Relaxed surfaces of Ga3STe2 (C2/m)

Miller indices refer to the conventional cell with roughly a = 6.8 Å, b = 11.8 Å, c = 8.6 Å, beta = 105.8°. A slab's termination, or an adsorbate's site, needn't be the most stable one. Unless it was free, the lattice is the bulk crystal's, which may come from another functional.

A (001) slab (12 Ga, 4 S and 8 Te atoms), relaxed in r2SCAN+rVV10:
24
Lattice="6.7772 0 0 -3.3934 5.8664 0 0 0 27.6552" pbc="T T F"
Te 4.507 0.007 7.119
Te -2.251 3.905 7.119
S 1.122 1.945 7.471
Ga 0.048 0.084 8.418
Ga 3.266 1.962 8.429
Ga 0.063 3.81 8.429
Ga 3.32 2.061 10.85
Ga 0.122 3.906 10.85
Ga 3.328 5.771 10.831
S 2.264 3.925 11.821
Te 5.644 1.947 12.142
Te -1.14 5.861 12.142
Te 3.465 2.095 15.513
Te 0.079 4.049 15.513
S 0.068 0.118 15.835
Ga 2.21 0.137 16.805
Ga -0.988 1.982 16.805
Ga 2.387 4.139 16.824
Ga 2.269 0.233 19.226
Ga -0.934 2.081 19.226
Ga 2.284 3.959 19.237
S 1.21 2.098 20.184
Te 4.583 0.138 20.536
Te -2.175 4.036 20.536
